Relaxed surfaces of Rh2ZrSb2Sn (P-4m2)

Miller indices refer to the conventional cell with roughly a = 4.5 Å, c = 12.7 Å. A slab's termination, or an adsorbate's site, needn't be the most stable one. Unless it was free, the lattice is the bulk crystal's, which may come from another functional.

A (001) slab (8 Rh, 8 Sb, 4 Sn and 4 Zr atoms), relaxed in RPBE:
24
Lattice="6.3973 0 0 0 6.3973 0 0 0 28.002" pbc="T T F"
Rh 0 0 7.907
Sn 1.637 1.637 9.187
Sb 4.796 1.601 9.175
Sb 1.601 4.796 9.175
Sn 4.76 4.76 9.187
Rh 3.199 0 10.884
Rh 0 3.199 10.884
Sb 1.594 1.594 12.44
Zr 4.797 1.601 12.378
Zr 1.601 4.797 12.378
Sb 4.804 4.804 12.44
Rh 0 0 13.998
Rh 3.199 3.199 14.004
Zr 1.598 1.598 15.624
Sb 4.792 1.605 15.562
Sb 1.605 4.792 15.562
Zr 4.799 4.799 15.624
Rh 3.199 0 17.118
Rh 0 3.199 17.118
Sb 1.597 1.597 18.827
Sn 4.836 1.561 18.815
Sn 1.561 4.836 18.815
Sb 4.8 4.8 18.827
Rh 3.199 3.199 20.095

A (001) slab with H added as an adsorbate (1 H, 8 Rh, 8 Sb, 4 Sn and 4 Zr atoms), relaxed in RPBE with the first 17 atoms held:
25
Lattice="6.3973 0 0 0 6.3973 0 0 0 28.002" pbc="T T F"
Rh 0 0 6.657
Sn 1.637 1.637 7.937
Sb 4.796 1.601 7.925
Sb 1.601 4.796 7.925
Sn 4.76 4.76 7.937
Rh 3.199 0 9.634
Rh 0 3.199 9.634
Zr 4.797 1.601 11.128
Zr 1.601 4.797 11.128
Sb 1.594 1.594 11.19
Sb 4.804 4.804 11.19
Rh 0 0 12.748
Rh 3.199 3.199 12.754
Sb 4.792 1.605 14.312
Sb 1.605 4.792 14.312
Zr 1.598 1.598 14.374
Zr 4.799 4.799 14.374
Rh 3.196 0.011 15.887
Rh 6.386 3.203 15.887
Sn 4.87 1.528 17.536
Sb 1.585 1.555 17.585
Sn 1.55 4.846 17.637
Sb 4.839 4.811 17.583
Rh 3.276 3.121 18.849
H 4.316 2.093 19.612

A (001) slab with H added as an adsorbate (1 H, 8 Rh, 8 Sb, 4 Sn and 4 Zr atoms), relaxed in RPBE with the first 17 atoms held:
25
Lattice="6.3973 0 0 0 6.3973 0 0 0 28.002" pbc="T T F"
Rh 0 0 6.657
Sn 1.637 1.637 7.937
Sb 4.796 1.601 7.925
Sb 1.601 4.796 7.925
Sn 4.76 4.76 7.937
Rh 3.199 0 9.634
Rh 0 3.199 9.634
Zr 4.797 1.601 11.128
Zr 1.601 4.797 11.128
Sb 1.594 1.594 11.19
Sb 4.804 4.804 11.19
Rh 0 0 12.748
Rh 3.199 3.199 12.754
Sb 4.792 1.605 14.312
Sb 1.605 4.792 14.312
Zr 1.598 1.598 14.374
Zr 4.799 4.799 14.374
Rh 0 3.195 15.881
Rh 3.202 6.393 15.88
Sb 1.505 1.504 17.599
Sn 4.919 1.481 17.603
Sn 1.49 4.906 17.562
Sb 4.908 4.911 17.634
Rh 3.188 3.213 18.522
H 2.972 3.299 20.063
